Relaxed point defects in Bi2Ti4O11 (C2/m)

Each is one defect in a periodic cell, named by the atoms that it adds and removes. Nearby atoms may have rearranged, and its site needn't be the most stable one. Unless it was free, the lattice is the bulk crystal's, which may come from another functional.

V in place of one Ti atom (Bi10O55Ti19V, charge +1), loosely relaxed in r2SCAN:
85
Lattice="-6.9028 0 7.4618 -7.821 0 -7.4557 -7.3619 -9.4413 0.003" pbc="T T T"
O -7.783 0.001 -7.373
O -12.455 -5.675 -7.077
V -7.001 -0.004 -5.821
O -13.9 -7.623 -5.705
O -11.048 -3.777 -4.987
O -8.433 -3.754 -4.82
O -8.337 -0.002 -4.813
O -12.933 -5.69 -4.279
O -5.578 0.001 -4.32
Ti -12.787 -7.57 -3.962
Ti -12.796 -3.79 -3.968
Ti -9.745 -7.537 -3.494
Ti -9.755 -3.771 -3.481
Ti -17.206 -9.437 -3.406
O -16.967 -7.565 -3.225
O -9.617 -5.666 -3.205
O -9.607 -1.875 -3.226
O -6.756 -1.858 -2.656
O -14.118 -7.583 -2.649
O -14.113 -3.798 -2.643
O -11.502 -7.572 -2.476
O -11.501 -3.781 -2.469
O -4.139 -1.871 -2.482
O -11.506 0 -2.456
O -16.054 -9.44 -1.756
O -8.654 -7.55 -1.771
O -16.027 -5.67 -1.784
O -8.669 -3.769 -1.786
Ti -15.605 -7.554 -1.622
Ti -8.244 -5.656 -1.623
Ti -15.602 -3.78 -1.618
Ti -8.243 -1.882 -1.63
Bi -19.539 -7.545 -1
Bi -12.139 -5.655 -1.044
Bi -4.777 -3.792 -1.049
Bi -12.178 -1.899 -1.003
Bi -4.752 0 -1.019
O -17.467 -7.541 -0.374
O -10.089 -5.658 -0.369
O -10.105 -1.898 -0.376
O -10.066 -9.439 -0.346
O -14.719 -7.548 0
O -7.35 -5.68 -0.003
O -14.712 -3.761 0.002
O -7.357 -1.893 -0.006
O -11.99 -7.546 0.38
O -11.994 -3.768 0.381
O -4.627 -1.899 0.377
O -11.996 0.001 0.369
Bi -2.582 -1.931 1.048
Bi -9.944 0 1.025
Bi -9.944 -7.509 1.055
Bi -17.299 -5.68 1.053
Bi -9.934 -3.766 1.052
Ti -13.835 -7.546 1.627
Ti -6.481 -5.674 1.633
Ti -13.841 -3.771 1.639
Ti -6.471 -1.901 1.618
O -13.434 -5.653 1.788
O -6.072 -3.789 1.786
O -13.439 -1.819 1.752
O -6.049 -0.002 1.785
O -17.936 -7.562 2.474
O -10.59 -5.662 2.472
O -10.573 -1.875 2.469
O -3.205 0 2.497
O -15.326 -7.563 2.647
O -7.975 -5.686 2.636
O -7.962 -1.878 2.641
O -12.47 -7.549 3.208
O -12.475 -3.749 3.179
O -5.108 -1.892 3.205
Ti -12.338 -5.661 3.491
Ti -12.325 -1.875 3.497
Ti -4.996 -0.005 3.474
Ti -9.296 -5.662 3.977
Ti -9.281 -1.899 3.963
O -9.155 -3.775 4.254
O -9.121 0 4.287
O -13.657 -5.642 4.814
O -13.644 -9.44 4.868
O -11.042 -5.662 4.988
O -8.193 -1.888 5.687
Ti -15.182 -9.437 5.809
O -9.63 -3.783 7.089

V in place of one Ti atom (Bi10O55Ti19V, charge -1, atomic moments summing to 1.9 μB), loosely relaxed in r2SCAN:
85
Lattice="-6.9028 0 7.4618 -7.821 0 -7.4557 -7.3619 -9.4413 0.003" pbc="T T T"
O -12.446 -5.658 -7.087
Ti -6.954 -0.003 -5.825
O -13.89 -7.547 -5.66
O -11.045 -3.788 -4.991
O -8.423 -3.812 -4.822
O -8.404 -0.004 -4.78
O -12.919 -5.665 -4.255
O -5.546 -0.002 -4.264
Ti -12.807 -7.558 -3.973
Ti -12.802 -3.784 -3.972
Ti -9.751 -7.548 -3.493
Ti -9.743 -3.762 -3.478
V -17.066 -9.44 -3.429
O -16.995 -7.495 -3.204
O -9.632 -5.69 -3.184
O -9.642 -1.946 -3.203
O -14.131 -7.557 -2.652
O -6.772 -1.889 -2.66
O -14.124 -3.774 -2.648
O -18.834 -9.44 -2.467
O -11.508 -7.573 -2.465
O -11.512 -3.806 -2.461
O -4.146 -1.876 -2.469
O -8.657 -7.562 -1.786
O -16.025 -5.648 -1.763
O -8.664 -3.795 -1.766
O -8.672 0 -1.764
Ti -15.634 -7.541 -1.638
Ti -8.258 -5.679 -1.624
Ti -15.618 -3.759 -1.621
Ti -8.273 -1.898 -1.643
Bi -19.496 -7.565 -1.062
Bi -12.131 -1.879 -1.067
Bi -12.144 -9.437 -1.048
Bi -12.14 -5.656 -1.044
Bi -4.78 -3.784 -1.046
O -17.456 -7.553 -0.372
O -10.093 -5.672 -0.362
O -10.094 -1.884 -0.373
O -2.738 0.001 -0.362
O -14.723 -7.555 -0.007
O -7.354 -5.675 -0.007
O -14.718 -3.769 -0.001
O -7.359 -1.892 -0.013
O -0.04 -0.001 0.02
O -11.99 -7.566 0.383
O -11.986 -3.787 0.37
O -4.628 -1.882 0.381
O -11.998 -0.001 0.354
Bi -17.318 -9.436 1.05
Bi -9.952 -7.581 1.09
Bi -17.301 -5.634 1.054
Bi -9.939 -3.796 1.057
Bi -2.588 -1.841 1.086
Ti -13.838 -7.556 1.614
Ti -6.477 -5.669 1.621
Ti -13.835 -3.776 1.624
Ti -6.475 -1.89 1.608
O -13.414 -5.673 1.783
O -6.051 -3.772 1.782
O -13.427 -1.898 1.795
O -6.057 -0.002 1.795
O -17.947 -7.551 2.473
O -10.587 -5.659 2.466
O -10.583 -1.89 2.469
O -3.222 -0.001 2.454
O -15.326 -7.561 2.642
O -7.969 -5.628 2.632
O -7.963 -1.883 2.637
O -12.447 -7.556 3.212
O -12.454 -3.778 3.201
O -5.084 -1.888 3.21
Ti -12.345 -5.665 3.487
Ti -12.345 -1.892 3.487
Ti -4.949 -0.004 3.48
Ti -9.287 -5.677 3.984
Ti -9.289 -1.89 3.967
O -9.169 -3.754 4.273
O -9.154 -0.001 4.265
O -13.669 -5.67 4.806
O -6.262 -0.001 4.847
O -11.054 -5.641 4.996
O -8.197 -1.88 5.673
Ti -15.14 -9.44 5.832
O -9.635 -3.768 7.094

V in place of one Ti atom (Bi10O55Ti19V, charge -3, atomic moments summing to 3.6 μB), loosely relaxed in r2SCAN:
85
Lattice="-6.9028 0 7.4618 -7.821 0 -7.4557 -7.3619 -9.4413 0.003" pbc="T T T"
O -12.442 -5.645 -7.076
Ti -6.943 -0.002 -5.806
O -13.867 -7.544 -5.68
O -11.033 -3.797 -4.996
O -8.41 -3.793 -4.805
O -8.349 -0.002 -4.749
O -12.897 -5.668 -4.253
O -5.507 -0.004 -4.27
Ti -12.802 -7.558 -3.983
Ti -12.816 -3.773 -3.973
Ti -9.733 -7.555 -3.507
Ti -9.734 -3.766 -3.461
V -17.098 -9.439 -3.41
O -17.032 -7.513 -3.209
O -9.658 -5.684 -3.181
O -9.675 -1.926 -3.213
O -14.146 -7.581 -2.679
O -14.143 -3.761 -2.663
O -6.784 -1.867 -2.683
O -11.519 -7.566 -2.459
O -11.523 -3.788 -2.451
O -4.155 -1.882 -2.462
O -18.899 -9.438 -2.416
O -8.67 -7.56 -1.782
O -16.02 -5.652 -1.772
O -8.663 -3.793 -1.773
Ti -15.649 -7.571 -1.659
Ti -8.285 -1.878 -1.659
Ti -8.274 -5.681 -1.619
Ti -15.634 -3.76 -1.616
O -8.664 -0.004 -1.634
Bi -12.123 -5.666 -1.057
Bi -4.765 -3.789 -1.053
Bi -4.757 -0.005 -1.079
Bi -19.511 -7.574 -1.039
Bi -12.145 -1.88 -1.044
O -17.471 -7.536 -0.37
O -10.091 -5.659 -0.366
O -10.109 -1.903 -0.373
O -2.729 0 -0.361
O -14.725 -7.512 -0.012
O -7.352 -5.664 -0.005
O -14.713 -3.774 0
O -7.361 -1.927 -0.016
O -11.984 -7.558 0.374
O -11.986 -3.8 0.379
O -4.619 -1.888 0.371
O -11.974 -0.002 0.36
Bi -17.287 -9.433 0.998
Bi -9.972 -7.596 1.14
Bi -17.303 -5.626 1.062
Bi -9.942 -3.802 1.062
Bi -2.606 -1.829 1.131
Ti -13.821 -7.557 1.592
Ti -6.466 -5.663 1.627
Ti -13.825 -3.78 1.63
Ti -6.457 -1.885 1.59
O -13.418 -9.439 1.766
O -13.413 -5.667 1.788
O -6.048 -3.773 1.778
O -13.407 -1.9 1.781
O -3.221 -0.002 2.415
O -17.929 -7.549 2.459
O -10.578 -5.644 2.461
O -10.567 -1.898 2.456
O -15.3 -7.565 2.658
O -7.956 -5.645 2.651
O -7.939 -1.877 2.654
O -12.402 -7.552 3.184
O -12.441 -3.776 3.204
O -5.041 -1.887 3.182
Ti -12.355 -5.679 3.492
Ti -12.339 -1.896 3.482
Ti -4.988 -0.004 3.496
Ti -9.276 -5.67 4.001
Ti -9.273 -1.879 3.951
O -9.193 -3.758 4.278
O -9.208 -0.001 4.273
O -13.687 -5.683 4.794
O -6.334 0 4.775
O -11.064 -5.651 5.007
O -8.207 -1.884 5.673
Ti -15.174 -9.439 5.855
O -9.63 -3.783 7.091
O -6.91 -0.002 7.451

V in place of one Ti atom (Bi10O55Ti19V, charge -2, atomic moments summing to 2.7 μB), loosely relaxed in r2SCAN:
85
Lattice="-6.9028 0 7.4618 -7.821 0 -7.4557 -7.3619 -9.4413 0.003" pbc="T T T"
O -12.444 -5.64 -7.075
Ti -6.944 -0.005 -5.808
O -13.872 -7.539 -5.673
O -11.045 -3.786 -4.989
O -8.415 -3.794 -4.812
O -8.343 -0.004 -4.751
O -12.915 -5.66 -4.25
O -5.507 -0.002 -4.269
Ti -12.804 -7.562 -3.98
Ti -12.802 -3.78 -3.967
Ti -9.747 -7.552 -3.506
Ti -9.735 -3.763 -3.468
V -9.727 0 -3.427
O -17.028 -7.51 -3.211
O -9.639 -5.691 -3.191
O -9.669 -1.934 -3.211
O -14.137 -7.576 -2.672
O -14.132 -3.766 -2.653
O -6.78 -1.873 -2.677
O -11.51 -7.569 -2.464
O -11.516 -3.799 -2.457
O -4.149 -1.877 -2.468
O -11.532 0.001 -2.417
O -8.66 -7.561 -1.797
O -16.02 -5.649 -1.777
O -8.664 -3.796 -1.776
Ti -15.64 -7.57 -1.656
Ti -8.278 -1.871 -1.655
Ti -8.264 -5.677 -1.62
Ti -15.623 -3.761 -1.618
O -8.648 -0.004 -1.644
Bi -4.762 -0.001 -1.072
Bi -19.515 -7.565 -1.043
Bi -12.125 -5.667 -1.046
Bi -4.767 -3.779 -1.048
Bi -12.151 -1.878 -1.049
O -10.091 -9.44 -0.365
O -17.467 -7.538 -0.372
O -10.089 -5.667 -0.37
O -10.106 -1.9 -0.373
O -7.387 -9.44 -0.005
O -14.718 -7.522 -0.011
O -7.353 -5.666 -0.006
O -14.718 -3.78 -0.001
O -7.353 -1.921 -0.014
O -11.988 -7.567 0.385
O -11.983 -3.805 0.38
O -4.626 -1.878 0.384
O -11.975 0 0.36
Bi -17.29 -9.436 1.02
Bi -9.962 -7.586 1.126
Bi -17.303 -5.629 1.057
Bi -9.942 -3.802 1.063
Bi -2.599 -1.835 1.118
Ti -13.835 -7.557 1.598
Ti -6.471 -5.666 1.624
Ti -13.83 -3.781 1.625
Ti -6.47 -1.888 1.596
O -13.416 -5.676 1.79
O -6.057 -3.768 1.791
O -13.409 -1.903 1.78
O -6.063 -0.002 1.781
O -3.238 -0.003 2.413
O -17.936 -7.537 2.462
O -10.587 -5.658 2.467
O -10.573 -1.903 2.458
O -15.318 -7.564 2.643
O -7.962 -5.647 2.641
O -7.956 -1.877 2.639
O -12.433 -7.556 3.203
O -12.448 -3.782 3.204
O -5.075 -1.886 3.2
Ti -12.346 -5.668 3.493
Ti -12.344 -1.889 3.482
Ti -4.961 -0.002 3.5
Ti -9.278 -5.677 3.997
Ti -9.286 -1.885 3.954
O -9.177 -3.752 4.267
O -9.185 0 4.255
O -13.679 -5.675 4.801
O -6.307 -0.002 4.798
O -11.057 -5.644 5
O -8.204 -1.88 5.664
Ti -15.159 -9.44 5.85
O -9.631 -3.779 7.084

V in place of one Ti atom (Bi10O55Ti19V, atomic moments summing to 0.9 μB), loosely relaxed in r2SCAN:
85
Lattice="-6.9028 0 7.4618 -7.821 0 -7.4557 -7.3619 -9.4413 0.003" pbc="T T T"
O -12.464 -5.67 -7.087
Ti -6.855 -0.003 -5.91
O -13.904 -7.563 -5.659
O -11.051 -3.779 -4.992
O -8.424 -3.768 -4.812
O -8.389 0.001 -4.716
O -12.921 -5.669 -4.263
O -5.538 0 -4.268
Ti -12.812 -7.56 -3.951
Ti -12.801 -3.789 -3.975
V -16.993 -9.44 -3.514
Ti -9.756 -7.542 -3.486
Ti -9.743 -3.753 -3.492
O -17.031 -7.54 -3.185
O -9.623 -5.672 -3.204
O -9.674 -1.903 -3.186
O -6.783 -1.882 -2.653
O -14.142 -7.56 -2.647
O -14.115 -3.786 -2.637
O -11.51 -7.561 -2.464
O -11.504 -3.801 -2.461
O -4.149 -1.887 -2.468
O -11.446 0 -2.476
O -16.048 -9.44 -1.793
O -8.655 -7.552 -1.789
O -16.032 -5.665 -1.781
O -8.671 -3.773 -1.784
Ti -15.631 -7.55 -1.607
Ti -8.257 -5.664 -1.63
Ti -15.615 -3.771 -1.625
Ti -8.27 -1.887 -1.61
Bi -19.463 -7.551 -1.138
Bi -12.1 -1.901 -1.141
Bi -12.143 -5.66 -1.043
Bi -4.781 -3.788 -1.044
Bi -4.78 -0.001 -1.025
O -10.098 -9.439 -0.373
O -17.452 -7.556 -0.363
O -10.098 -5.667 -0.368
O -10.091 -1.883 -0.363
O -14.718 -7.574 0.002
O -7.372 -5.655 0
O -14.733 -3.786 0.004
O -7.354 -1.868 -0.003
O -0.067 0 0.052
O -11.997 -7.554 0.384
O -12.003 -3.777 0.37
O -4.634 -1.892 0.382
O -12.032 -0.002 0.379
Bi -9.951 -7.575 1.07
Bi -17.324 -5.656 1.068
Bi -9.962 -3.791 1.068
Bi -2.586 -1.865 1.064
Bi -9.967 -0.004 1.075
Ti -13.839 -7.566 1.636
Ti -6.478 -5.671 1.612
Ti -13.837 -3.774 1.616
Ti -6.475 -1.882 1.632
O -13.433 -5.669 1.794
O -6.069 -3.776 1.793
O -13.443 -1.882 1.798
O -6.033 -0.002 1.795
O -17.954 -7.554 2.477
O -10.594 -5.66 2.467
O -10.591 -1.884 2.474
O -3.192 -0.003 2.455
O -15.335 -7.575 2.643
O -7.969 -5.673 2.645
O -7.973 -1.869 2.639
O -12.458 -7.553 3.221
O -12.462 -3.771 3.193
O -5.097 -1.888 3.22
Ti -12.346 -5.659 3.482
Ti -12.351 -1.887 3.51
Ti -4.906 -0.002 3.482
Ti -9.285 -5.682 3.971
Ti -9.295 -1.894 3.974
O -9.162 -3.771 4.252
O -9.147 -0.001 4.273
O -13.661 -5.654 4.818
O -6.234 0.001 4.873
O -11.048 -5.643 4.995
O -8.196 -1.886 5.67
Ti -15.137 -9.438 5.808
O -9.638 -3.776 7.089
